Relaxed structures: I4/mmm ZrAl3(001) on Fd-3m LaPt2(100)

2 cells of ZrAl3(001) on 1 of LaPt2(100), with [110] along [011]; the film is strained by −2.3% and −2.3% in the plane and +1.5% along its normal. The learned potential PET-MAD placed the film on the substrate, for up to three pairs of terminations. DFT then relaxed up to 6 Å on each side of the interface, with the rest of the substrate held and the rest of the film rigid, and the same atoms of each slab alone.

The interface (24 Al, 6 La, 12 Pt and 8 Zr atoms), relaxed in r2SCAN+rVV10:
50
Lattice="5.516 0 0 0 5.516 0 0 0 40.96" pbc="T T F"
La 5.508 0.01 6.786
Pt 1.435 2.755 7.735
Pt 4.078 2.763 7.731
La 2.753 0.004 8.683
Pt 5.51 1.363 9.602
Pt 0 4.152 9.604
La 2.759 2.763 10.62
Pt 1.385 0.001 11.577
Pt 4.141 0 11.585
La 0.001 2.785 12.597
Pt 2.759 1.376 13.51
Pt 2.759 4.128 13.497
La 0.003 0.064 14.5
Pt 1.377 2.791 15.439
Pt 4.143 2.79 15.439
La 2.76 0.022 16.4
Pt 0.002 4.161 17.418
Pt 0.003 1.419 17.516
Al 1.43 2.806 19.064
Al 4.091 2.806 19.064
Al 1.367 0.017 19.187
Al 4.155 0.016 19.187
Al 2.761 1.398 21.247
Al 0.003 4.155 21.238
Zr 2.761 4.145 21.329
Zr 0.003 1.41 21.358
Al 1.385 0.015 23.421
Al 4.137 0.015 23.421
Al 1.386 2.774 23.425
Al 4.136 2.774 23.425
Zr 0.003 1.392 25.503
Zr 2.761 4.15 25.503
Al 2.76 1.392 25.584
Al 0.002 4.15 25.584
Al 1.383 0.014 27.771
Al 4.142 0.014 27.769
Al 1.384 2.772 27.769
Al 4.141 2.772 27.771
Al 0.003 1.392 29.895
Al 2.761 4.15 29.895
Zr 2.762 1.391 30.047
Zr 0.004 4.149 30.047
Al 1.383 0.015 32.09
Al 4.139 0.015 32.091
Al 1.381 2.773 32.091
Al 4.141 2.773 32.09
Zr 2.758 1.392 34.072
Zr 0 4.15 34.072
Al 5.513 1.394 34.203
Al 2.755 4.152 34.203

The strained slab of I4/mmm ZrAl3(001) alone (24 Al and 8 Zr atoms), relaxed in r2SCAN+rVV10:
32
Lattice="5.516 0 0 0 5.516 0 0 0 28.8" pbc="T T F"
Al 1.387 0.004 6.899
Al 4.144 0.006 6.9
Al 1.388 2.762 6.9
Al 4.146 2.764 6.899
Al 2.767 1.384 9.008
Al 0.009 4.142 9.008
Zr 0.009 1.384 9.082
Zr 2.767 4.142 9.082
Al 1.388 0.005 11.165
Al 4.146 0.005 11.165
Al 1.388 2.763 11.165
Al 4.146 2.763 11.165
Zr 0.01 1.384 13.236
Zr 2.768 4.142 13.236
Al 2.767 1.384 13.317
Al 0.009 4.142 13.317
Al 1.39 0.006 15.505
Al 4.149 0.007 15.502
Al 1.391 2.765 15.502
Al 4.148 2.764 15.505
Al 0.01 1.384 17.628
Al 2.768 4.142 17.628
Zr 2.769 1.384 17.78
Zr 0.011 4.142 17.78
Al 1.39 0.007 19.823
Al 4.146 0.008 19.824
Al 1.388 2.765 19.824
Al 4.147 2.765 19.823
Zr 2.764 1.384 21.805
Zr 0.006 4.142 21.805
Al 0.004 1.386 21.936
Al 2.762 4.144 21.936

The interface (24 Al, 6 La, 12 Pt and 8 Zr atoms), relaxed in r2SCAN+rVV10:
50
Lattice="5.516 0 0 0 5.516 0 0 0 40.96" pbc="T T F"
La 5.508 0.01 6.654
Pt 1.435 2.755 7.603
Pt 4.078 2.763 7.599
La 2.753 0.004 8.551
Pt 5.51 1.363 9.47
Pt 0 4.152 9.473
La 2.759 2.763 10.488
Pt 1.385 0.001 11.445
Pt 4.141 0 11.453
La 0.01 2.757 12.466
Pt 2.763 1.376 13.376
Pt 2.763 4.143 13.377
La 0.001 0 14.379
Pt 1.423 2.759 15.319
Pt 4.19 2.758 15.251
La 2.679 0.003 16.389
Pt 5.465 1.389 17.276
Pt 5.465 4.128 17.276
Al 4.169 2.758 19.077
Al 1.325 0 19.218
Zr 1.445 2.758 19.289
Zr 4.094 0 19.387
Al 0.009 1.391 21.36
Al 2.759 1.385 21.387
Al 0.008 4.125 21.361
Al 2.759 4.131 21.387
Zr 4.147 0 23.441
Zr 1.386 2.758 23.447
Al 1.387 0 23.55
Al 4.145 2.758 23.559
Al 0.011 1.379 25.706
Al 2.768 1.379 25.709
Al 0.01 4.137 25.709
Al 2.769 4.137 25.706
Al 4.144 0 27.898
Al 1.386 2.758 27.898
Zr 1.387 0 27.975
Zr 4.145 2.758 27.975
Al 0.005 1.379 30.04
Al 2.763 1.379 30.041
Al 0.005 4.137 30.041
Al 2.763 4.137 30.04
Zr 4.142 2.757 32.117
Zr 1.384 5.515 32.117
Al 4.14 0 32.195
Al 1.382 2.758 32.195
Al 0.003 1.38 34.348
Al 2.764 1.378 34.344
Al 0.006 4.136 34.344
Al 2.761 4.138 34.348

The strained slab of I4/mmm ZrAl3(001) alone (24 Al and 8 Zr atoms), relaxed in r2SCAN+rVV10:
32
Lattice="5.516 0 0 0 5.516 0 0 0 28.8" pbc="T T F"
Al 1.394 0.002 6.758
Al 4.152 2.76 6.758
Zr 4.152 0.002 6.976
Zr 1.394 2.76 6.976
Al 0.015 1.381 8.954
Al 2.773 1.381 8.954
Al 0.015 4.138 8.954
Al 2.773 4.138 8.954
Zr 4.152 0.002 11.024
Zr 1.394 2.76 11.024
Al 1.394 0.001 11.144
Al 4.152 2.759 11.144
Al 0.016 1.381 13.295
Al 2.773 1.381 13.298
Al 0.015 4.138 13.298
Al 2.774 4.139 13.295
Al 4.15 0.002 15.487
Al 1.392 2.76 15.487
Zr 1.393 0.001 15.564
Zr 4.151 2.759 15.564
Al 0.01 1.38 17.629
Al 2.769 1.381 17.63
Al 0.011 4.139 17.63
Al 2.768 4.138 17.629
Zr 1.389 0.001 19.705
Zr 4.147 2.759 19.705
Al 4.146 0.001 19.784
Al 1.388 2.759 19.784
Al 0.009 1.382 21.936
Al 2.77 1.38 21.933
Al 0.012 4.138 21.933
Al 2.767 4.14 21.936

The interface (24 Al, 6 La, 12 Pt and 8 Zr atoms), relaxed in r2SCAN+rVV10:
50
Lattice="5.516 0 0 0 5.516 0 0 0 40.96" pbc="T T F"
Pt 1.718 2.746 6.614
La 2.91 0.008 6.923
Pt 5.426 1.399 8.131
Pt 5.442 4.11 8.139
La 2.848 2.764 9.101
Pt 1.368 0.004 10.026
Pt 4.111 5.514 10.053
La 0.047 2.755 11.019
Pt 2.758 1.379 12.002
Pt 2.758 4.137 12.002
La 0.03 5.514 13.017
Pt 1.339 2.758 13.884
Pt 4.118 2.758 13.929
La 2.883 0 14.925
Pt 0.012 1.379 15.873
Pt 0.012 4.134 15.877
La 2.776 2.758 16.749
Pt 1.412 0.001 17.728
Al 5.403 1.403 19.16
Al 5.401 4.112 19.157
Al 2.68 1.333 19.459
Al 2.679 4.184 19.459
Al 1.31 0 21.476
Al 4.078 2.758 21.451
Zr 4.088 0 21.573
Zr 1.301 2.758 21.574
Al 2.69 1.378 23.649
Al 5.448 1.381 23.65
Al 2.69 4.138 23.649
Al 5.448 4.135 23.65
Zr 4.068 0 25.734
Zr 1.31 2.758 25.734
Al 1.309 0 25.815
Al 4.067 2.758 25.815
Al 2.69 1.38 28.003
Al 5.449 1.38 28
Al 2.691 4.138 28
Al 5.448 4.138 28.003
Al 4.068 0 30.126
Al 1.31 2.758 30.126
Zr 4.069 2.757 30.279
Zr 1.311 5.515 30.279
Al 2.689 1.381 32.322
Al 5.446 1.381 32.322
Al 2.688 4.139 32.322
Al 5.447 4.139 32.322
Zr 1.306 0 34.303
Zr 4.064 2.758 34.303
Al 4.062 0.002 34.434
Al 1.304 2.76 34.434
